Relaxed structures: amorphous Y71Si29 oxide

A learned potential made each cell by melting and quenching, and DFT then relaxed it at 0 K.

A cell of the glass, with its volume free (O61Si11Y26), relaxed in r2SCAN+rVV10:
98
Lattice="10.9474 0 0 0 10.9474 0 0 0 10.9474" pbc="T T T"
O 0.189 6.027 0.077
Si 9.589 6.532 0.068
O 3.14 6.09 0.154
Si 0.473 1.497 0.357
O 3.015 3.289 0.443
O 1.262 9.027 0.408
O 0.237 3.073 0.592
O 7.675 3.943 0.688
Si 3.259 1.723 0.752
O 10.259 0.522 0.915
Si 6.157 3.428 0.907
O 1.827 0.94 1.083
O 6.975 10.715 1.104
Y 8.444 1.693 1.198
Y 1.675 4.762 1.497
Y 7.507 8.532 1.535
O 9.043 6.557 1.586
O 4.321 9.6 1.596
O 5.337 4.577 1.681
Y 4.414 6.732 1.852
O 6.396 2.268 2.059
O 3.988 1.61 2.193
Y 2.19 9.643 2.282
O 6.443 6.89 2.412
O 9.511 9.147 2.388
Y 7.684 5.165 2.755
Y 5.587 0.164 2.852
O 9.057 3.203 2.877
O 1.643 7.574 2.909
O 3.169 5.193 3.041
O 0.837 2.6 3.203
O 0.081 5.031 3.163
Y 10.481 7.233 3.304
Si 10.517 3.52 3.55
O 8.753 0.566 3.551
Y 4.654 3.418 3.566
Si 9.77 10.25 3.579
O 0.429 10.571 3.609
O 4.107 7.872 3.794
O 6.641 9.13 3.765
O 3.068 10.732 4.254
O 6.651 4.116 4.425
O 8.818 6.241 4.414
Si 5.425 8.365 4.554
O 5.815 1.469 4.735
Y 2.491 6.62 4.724
Y 1.415 1.255 4.782
Y 7.896 2.239 4.885
O 9.631 9.281 4.942
O 3.126 2.643 5.147
O 10.118 3.28 5.143
O 4.131 4.984 5.533
O 0.362 7.015 5.466
O 5.991 7.169 5.474
Y 8.014 7.92 5.574
O 5.007 9.57 5.612
Si 3.459 10.045 5.68
O 2.466 8.795 5.977
Si 3.256 3.81 6.238
Y 9.99 5.258 6.275
Y 6.176 5.132 6.426
O 1.778 4.565 6.452
Y 0.384 9.059 6.493
O 0.546 0.412 6.687
O 8.055 0.617 6.724
O 3.439 0.242 6.851
Y 5.421 1.429 6.905
O 8.134 6.216 7.043
O 6.874 3.094 7.053
O 7.613 8.911 7.533
O 4.021 3.272 7.561
O 9.654 3.613 7.806
Si 7.681 10.491 7.931
Y 9.931 1.436 7.959
Si 1.669 5.274 7.964
O 0.236 5.976 8.111
O 2.949 6.201 8.222
O 6.249 0.047 8.536
O 0.788 9.19 8.64
O 5.983 5.426 8.727
Y 2.355 10.896 8.764
O 8.964 10.609 8.928
Y 7.35 7.178 9.016
Y 7.516 3.722 9.142
O 1.748 4.067 9.052
O 3.549 9.237 9.385
O 0.599 1.083 9.694
Y 10.577 4.133 9.707
Y 3.981 4.506 9.653
Y 2.148 7.701 9.839
O 8.794 5.575 9.931
O 8.985 2.311 9.956
O 3.769 0.917 10.374
O 5.647 3.07 10.36
Y 10.427 9.766 10.411
O 9.148 8.004 10.454
Y 5.24 10.071 10.505
O 6.302 8.148 10.639

A cell of the glass, with its volume free (O64Si11Y28), relaxed in r2SCAN+rVV10:
103
Lattice="11.1413 0 0 0 11.1413 0 0 0 11.1413" pbc="T T T"
Y 6.084 10.847 0.031
Si 6.573 4.942 0.227
Y 1.422 8.72 0.398
O 0.158 4.221 0.601
Y 9.771 5.977 0.555
O 6.171 6.444 0.619
O 3.688 10.996 0.717
O 7.916 0.125 1.051
Y 2.287 4.691 1.137
Si 5.345 2.591 1.346
O 3.805 3.073 1.409
O 6.25 3.941 1.451
O 8.608 7.649 1.663
O 8.689 2.759 1.8
O 3.162 8.614 1.816
Y 9.493 9.71 1.845
O 5.584 9.535 1.867
O 0.994 6.53 1.977
Si 4.022 9.958 2.034
O 0.488 9.367 2.204
Y 10.787 2.628 2.391
Y 6.645 7.566 2.446
O 5.606 1.47 2.454
O 3.775 5.811 2.451
O 1.464 1.374 2.61
O 9.898 5.358 2.921
O 9.971 0.453 2.976
Y 7.883 1.28 3.206
O 1.238 4.225 3.19
Si 0.318 5.617 3.204
Y 3.4 1.792 3.429
O 3.644 10.664 3.426
Y 2.531 7.481 3.583
Si 4.62 5.226 3.728
O 6.174 5.668 3.663
Y 0.711 10.842 3.735
O 4.246 3.722 4.239
O 9.494 8.963 4.218
O 9.856 2.876 4.413
O 7.35 10.59 4.469
O 7.129 2.769 4.581
Y 8.293 4.494 4.562
O 0.855 6.242 4.613
O 6.876 8.083 4.647
O 1.468 8.984 4.916
Si 8.054 9.188 4.939
O 3.792 6.001 4.958
O 3.925 8.492 5.21
O 1.67 2.342 5.347
O 4.315 1.294 5.388
Y 2.156 4.441 5.421
Y 5.306 10.512 5.478
O 0.071 10.982 5.944
Si 2.641 9.066 6.03
Y 5.67 2.874 6.112
Y 10.63 1.895 6.163
Y 10.683 8.803 6.265
O 6.635 4.889 6.416
Y 5.48 6.92 6.365
O 9.395 4.77 6.539
O 8.424 9.086 6.522
O 3.192 10.458 6.657
O 6.488 0.872 6.955
Y 2.68 1.395 6.988
O 5.548 9.139 7.239
O 0.951 4.574 7.335
O 10.928 6.853 7.414
O 2.04 8.413 7.378
O 3.831 3.16 7.515
Si 10.605 5.288 7.479
O 9.172 1.079 7.636
O 3.969 6.54 7.929
Si 7.607 1.176 8.081
O 0.784 1.715 8.134
Y 7.758 4.921 8.341
O 6.69 6.856 8.329
O 10.264 9.236 8.439
Y 7.413 8.932 8.487
O 7.351 2.71 8.642
Y 1.917 6.556 8.643
Y 3.832 9.485 8.66
O 10.095 4.81 8.978
Y 10.737 0.169 9.159
O 3.92 0.527 9.322
O 7.518 0.117 9.361
Y 4.128 3.14 9.62
Y 0.554 3.33 9.722
Y 5.021 6.894 9.844
Si 10.16 8.344 9.796
O 8.772 7.568 9.897
O 5.668 4.683 10.017
O 5.646 9.065 9.95
O 2.524 4.735 10.051
O 3 7.896 10.08
O 1.706 10.55 10.146
O 0.197 7.273 10.27
O 10.292 1.784 10.488
Si 2.817 0.516 10.56
O 2.311 2.036 10.617
O 8.098 4.703 10.869
O 10.369 9.561 10.895
O 5.725 1.978 11.01
Y 8.264 2.143 10.998

A cell of the glass, with its volume free (O61Si11Y26), relaxed in r2SCAN+rVV10:
98
Lattice="10.9572 0 0 0 10.9572 0 0 0 10.9572" pbc="T T T"
O 3.406 9.999 0.204
O 1.521 3.061 0.436
O 8.658 5.412 0.393
O 6.77 7.793 0.355
Y 2.214 5.251 0.54
Y 1.401 8.899 0.531
Si 7.313 9.314 0.548
O 4.478 5.29 0.646
O 6.145 10.527 0.58
O 10.413 7.498 0.86
O 1.28 0.338 1.118
Y 6.825 1.741 1.178
Y 10.662 1.983 1.158
O 4.563 2.092 1.314
O 8.76 0.959 1.557
Si 8.449 4.679 1.819
O 2.093 7.183 1.871
O 7.03 3.913 2.013
O 4.838 8.167 2.1
O 7.894 9.18 2.072
O 9.651 3.654 2.233
Y 4.594 10.346 2.373
Y 4.805 4.038 2.515
O 0.256 9.516 2.609
Y 6.817 7.228 2.672
Si 1.114 10.926 2.701
O 2.7 4.781 2.86
Y 0.133 7.263 2.931
O 8.606 5.844 2.954
Y 9.144 10.543 3.18
O 0.039 1.026 3.284
O 6.214 0.974 3.309
O 2.583 10.749 3.317
Y 3.578 7.186 3.635
O 5.426 5.856 3.831
O 0.355 5.346 4.143
Si 1.853 4.677 4.241
Y 9.517 3.944 4.446
O 4.544 9.252 4.433
O 5.237 3.17 4.532
O 1.77 8.061 4.49
O 1.61 3.127 4.586
Si 6.267 1.906 4.663
O 9.949 7.786 4.65
O 7.374 7.964 4.692
O 7.721 2.67 5.016
O 8.167 10.679 5.022
O 2.642 5.558 5.35
Si 8.622 7.276 5.42
Y 2.667 9.883 5.471
O 8.448 5.605 5.645
Y 6.269 9.672 5.771
O 1.931 0.948 5.911
Si 1.107 2.33 5.93
O 10.43 2.457 5.918
Y 6.031 4.867 5.906
O 5.828 1.052 5.977
Y 0.655 7.297 6.166
Y 8.667 1.023 6.609
O 6.072 7.083 6.796
O 9.15 7.639 6.931
O 1.295 9.061 7.075
Y 3.79 1.693 7.23
O 1.755 3.079 7.243
O 4.147 10.407 7.199
O 4.521 3.938 7.257
O 3.489 7.462 7.277
O 0.399 5.512 7.542
Y 2.782 5.276 7.587
O 7.504 10.045 7.567
O 10.3 0.117 7.787
Y 9.138 5.565 7.885
Si 4.995 7.364 7.946
O 7.142 4.289 8.006
O 7.566 1.615 8.407
Y 9.3 9.138 8.57
Y 2.765 9.272 8.654
O 1.987 0.633 8.839
O 9.375 3.586 8.917
Si 0.383 0.293 9.03
Si 7.819 3.109 8.959
O 4.901 6.14 9.008
O 5.134 8.672 8.957
Y 6.142 10.81 9.05
Y 0.644 3.502 9.228
O 4.641 1.654 9.268
O 2.791 4.267 9.511
O 9.352 7.041 9.457
Y 5.051 4.045 9.587
O 0.374 9.741 9.697
O 10.767 1.504 9.94
O 2.491 7.523 10.111
O 8.112 9.843 10.215
O 7.031 3.136 10.378
O 0.165 5.311 10.524
Si 9.908 6.351 10.808
Y 3.014 1.345 10.892
Y 4.586 7.513 10.935

A cell of the glass, with its volume free (O64Si11Y28), relaxed in r2SCAN+rVV10:
103
Lattice="11.102 0 0 0 11.102 0 0 0 11.102" pbc="T T T"
O 3.441 8.635 0.108
O 3.187 6.008 0.181
Y 6.527 1.585 0.262
O 5.765 3.846 0.314
O 5.093 10.907 0.279
Y 9.841 3.563 0.583
O 2.128 0.337 0.657
O 7.91 10.866 0.686
Si 0.639 1.015 0.803
O 6.477 7.254 0.845
O 2.906 3.389 1.2
O 8.033 5.331 1.212
O 0.433 7.285 1.24
O 10.727 10.864 1.216
Y 1.256 9.201 1.403
O 8.223 2.42 1.504
Y 1.373 5.416 1.701
O 0.297 2.1 1.933
Si 7.387 6.587 2.056
Y 4.387 7.576 2.096
O 5.611 1.7 2.174
Y 4.252 0.008 2.258
O 5.924 9.36 2.279
O 10.482 4.531 2.416
Y 9.053 0.691 2.569
Y 6.723 3.71 2.585
Si 3.212 3.14 2.759
O 3.146 9.279 2.76
O 8.387 7.44 2.942
O 6.13 6.075 3.039
O 2.83 6.558 3.098
O 3.095 1.626 3.368
O 4.58 3.779 3.419
O 0.457 9.346 3.43
O 2.037 3.965 3.574
Si 6.619 9.74 3.711
O 8.177 10.155 3.684
Si 10.018 4.974 3.875
O 8.39 4.817 4.126
O 10.773 6.371 4.202
O 7.116 2.378 4.278
Y 9.888 8.414 4.287
O 9.956 1.421 4.371
Y 0.885 2.061 4.358
O 5.495 10.795 4.359
Y 3.576 5.36 4.725
O 6.48 8.516 4.749
Y 2.175 8.863 4.735
Y 5.098 1.894 4.862
O 10.581 4.02 5.092
Y 7.143 6.519 5.159
O 1.85 0.163 5.395
Y 8.75 2.759 5.561
O 3.998 7.458 5.625
O 5.606 5.127 6.029
O 0.573 8.156 6.016
O 3.749 3.322 6.078
O 9.003 7.177 6.054
Y 5.314 9.383 6.439
O 1.261 2.699 6.483
Y 11.073 6.043 6.477
O 2.236 5.287 6.627
O 4.24 0.595 6.672
Si 2.689 0.038 6.766
O 6.287 2.565 6.811
O 7.414 10.718 6.837
O 2.958 9.513 6.882
Si 2.469 3.673 6.977
Si 6.169 4.124 7.185
O 9.533 1.463 7.294
O 7.81 4.469 7.256
O 6.373 7.58 7.278
Y 4.388 6.574 7.614
Si 8.685 0.141 7.715
O 10.29 4.245 7.972
Y 8.471 8.011 7.985
O 9.746 10.028 8.035
Y 0.934 8.905 8.098
O 1.895 0.346 8.193
Y 5.903 0.904 8.192
O 10.687 7.233 8.333
Y 0.314 2.277 8.381
O 2.397 3.478 8.601
Si 8.833 4.527 8.594
O 5.412 4.581 8.556
O 5.206 10.009 8.771
O 2.635 7.445 8.913
O 7.957 0.525 9.171
O 8.511 6.027 9.185
O 4.64 1.724 9.735
O 8.35 3.587 9.815
O 5.02 7 9.761
Y 3.503 10.789 9.965
O 8.508 8.547 10.199
Si 3.483 7.272 10.292
O 0.384 9.163 10.256
Y 3.822 3.686 10.362
Y 6.68 5.516 10.443
Y 9.603 10.434 10.413
O 11.065 1.568 10.488
Y 10.435 6.996 10.503
O 0.114 4.984 10.882
Y 6.543 9.303 11.062

A cell of the glass, with its volume free (O61Si11Y26), relaxed in r2SCAN+rVV10:
98
Lattice="11.0716 0 0 0 11.0716 0 0 0 11.0716" pbc="T T T"
O 0.537 2.499 0.001
O 1.215 5.417 0.008
O 4.491 9.503 0.173
O 7.056 9.795 0.168
O 8.38 7.164 0.313
Y 9.368 9.454 0.285
Y 2.029 1.004 0.514
O 9.72 4.466 0.51
O 5.786 7.279 0.538
Si 7.085 6.214 0.634
Y 3.284 6.127 0.735
O 7.857 1.475 0.794
O 10.736 7.807 1.345
Y 6.454 3.233 1.439
O 10.599 11.006 1.431
Y 0.491 4.031 1.724
Si 3.817 9.418 1.684
O 2.544 2.752 1.921
O 2.977 8.041 1.883
O 2.704 10.549 2.008
O 7.253 5.884 2.226
O 4.672 4.56 2.254
O 5.514 1.438 2.436
Y 6.982 10.901 2.431
O 2.225 5.204 2.545
O 5.115 9.494 2.639
Y 1.014 9.004 2.67
O 10.613 2.293 2.821
Si 3.224 3.942 2.799
Y 9.178 7.033 2.783
O 8.48 9.115 2.763
Si 10.302 0.704 2.851
O 8.832 0.68 3.601
O 6.969 3.36 3.602
O 10.553 5.089 3.598
O 0.141 10.849 3.861
Y 6.035 5.462 4.052
O 10.681 8.041 4.159
Y 8.972 3.217 4.258
O 3.437 3.536 4.353
Y 5.212 2.029 4.455
O 6.364 10.874 4.607
O 8.207 5.618 4.702
O 2.259 9.069 4.726
Y 4.481 9.313 4.722
Y 9.272 9.684 4.909
Si 0.157 5.213 5.068
O 5.346 7.305 5.092
O 3.678 0.592 5.335
O 1.631 5.797 5.307
O 0.03 3.693 5.631
Y 1.593 11.068 5.563
O 5.476 4.225 5.829
Y 0.931 7.861 5.977
O 8.253 7.937 5.993
Si 8.629 6.365 6.081
O 10.284 6.115 6.153
Si 6.497 10.943 6.234
O 8.439 2.828 6.256
Y 3.39 4.704 6.38
O 0.047 1.331 6.509
O 10.922 9.676 6.51
O 6.009 1.372 6.663
O 5.526 9.703 6.701
O 8.04 10.7 6.653
Si 0.504 2.818 6.934
O 2.114 2.948 7.127
Y 6.143 7.589 7.186
O 7.72 5.81 7.325
Y 3.847 1.292 7.55
Y 6.856 3.682 7.466
O 4.152 6.561 7.53
Y 9.163 1.247 7.568
O 2.297 10.84 7.655
O 2.032 8.16 7.898
O 1.922 5.516 8.176
O 10.804 3.135 8.335
O 4.75 3.326 8.315
Si 2.825 6.824 8.469
Y 0.322 10.009 8.709
O 4.897 0.158 9.029
O 7.861 2.296 9.001
O 5.844 8.484 9.223
Y 3.476 9.585 9.158
O 9.673 0.202 9.548
Y 1.557 3.83 9.583
O 10.325 8.417 9.702
O 2.998 2.096 9.773
Si 4.314 3.109 9.883
O 3.218 7.327 9.945
Y 6.673 0.742 10.032
O 1.791 10.326 10.311
O 3.672 4.462 10.434
Y 9.471 2.427 10.664
Y 10.422 6.473 10.666
O 5.416 2.367 10.765
Si 5.899 8.7 10.801
O 6.793 4.872 10.908

A cell of the glass, with its volume free (O64Si11Y28), relaxed in r2SCAN+rVV10:
103
Lattice="11.1588 0 0 0 11.1588 0 0 0 11.1588" pbc="T T T"
O 4.468 6.216 0.123
O 7.306 6.557 0.227
O 6.268 8.895 0.324
Si 9.744 9.901 0.289
O 9.324 2.908 0.536
O 3.135 9.622 0.459
Si 5.873 2.776 0.576
O 0.124 9.483 0.595
O 1.188 2.177 0.652
O 8.907 8.573 0.83
O 9.354 0.154 0.968
Si 7.394 7.973 1.039
O 6.414 1.346 1.08
O 6.979 3.885 1.079
Y 5.061 10.666 1.101
O 4.471 3.406 1.171
Y 11.071 3.937 1.34
Y 3.299 7.766 1.318
Y 10.961 7.324 1.401
Y 1.549 11.107 1.524
Y 5.69 5.413 1.922
O 3.548 0.596 2.216
Y 8.348 1.578 2.441
O 1.627 7.094 2.63
O 7.08 7.581 2.568
O 10.429 5.545 2.678
O 1.974 4.484 2.827
O 4.55 9.184 2.824
O 4.051 6.426 3.074
Y 3.293 2.579 3.182
O 10.423 2.922 3.235
Si 2.516 5.944 3.35
O 10.052 8.221 3.343
O 1.568 9.729 3.338
O 7.289 10.936 3.434
O 1.332 1.342 3.488
O 7.034 5.26 3.742
O 9.903 0.5 3.881
O 7.019 2.615 4.034
O 4.807 4.07 3.966
Y 8.895 6.412 3.95
Si 11.017 1.634 4.088
Y 3.371 10.422 4.232
Y 5.697 8.182 4.384
Si 6.351 4.008 4.512
Y 8.922 9.752 4.488
O 4.091 1.274 4.8
Y 0.573 4.366 4.755
Y 0.777 8.271 4.793
O 2.157 6.055 4.915
Y 6.279 0.765 5.117
O 7.703 7.796 5.281
O 2.458 3.441 5.441
O 10.711 6.415 5.441
O 11.136 2.3 5.581
O 5.201 9.939 5.596
O 10.444 9.3 5.995
O 6.174 4.389 6.103
O 8.889 4.827 6.121
Y 3.841 4.998 6.137
O 2.669 8.64 6.059
O 4.848 7.102 6.313
O 7.775 10.536 6.49
O 7.965 1.99 6.568
Y 3.312 1.88 6.783
Si 10.018 5.798 6.771
Y 7.092 6.487 7.028
O 5.382 1.274 7.138
Si 3.503 7.748 7.139
Si 8.221 0.622 7.417
Y 10.011 2.859 7.369
O 11.155 4.853 7.467
O 4.141 3.685 7.825
O 2.797 6.39 7.778
O 9.254 6.753 7.823
O 9.773 0.652 7.86
Y 9.57 9.015 7.938
Y 5.547 10.344 7.946
O 3.03 0.045 7.997
Y 6.431 3.023 8.015
O 6.922 8.387 8.279
O 4.012 8.564 8.501
O 0.274 8.147 8.705
O 7.362 0.627 8.806
O 6.248 5.482 8.867
O 8.516 3.27 8.982
O 0.096 2.374 9.325
Y 0.691 6.085 9.354
Si 3.142 0.553 9.54
O 2.877 2.199 9.611
Y 5.735 7.396 9.803
Y 1.841 9.118 9.777
Y 3.989 4.372 9.936
O 9.494 10.128 9.888
O 4.601 0.088 10.043
Y 9.273 1.318 10.097
O 5.726 2.976 10.134
O 1.771 0.095 10.285
Si 1.388 2.637 10.256
O 1.72 4.266 10.328
Y 8.353 4.673 10.624
O 10.349 5.638 10.995
O 1.648 7.261 10.984
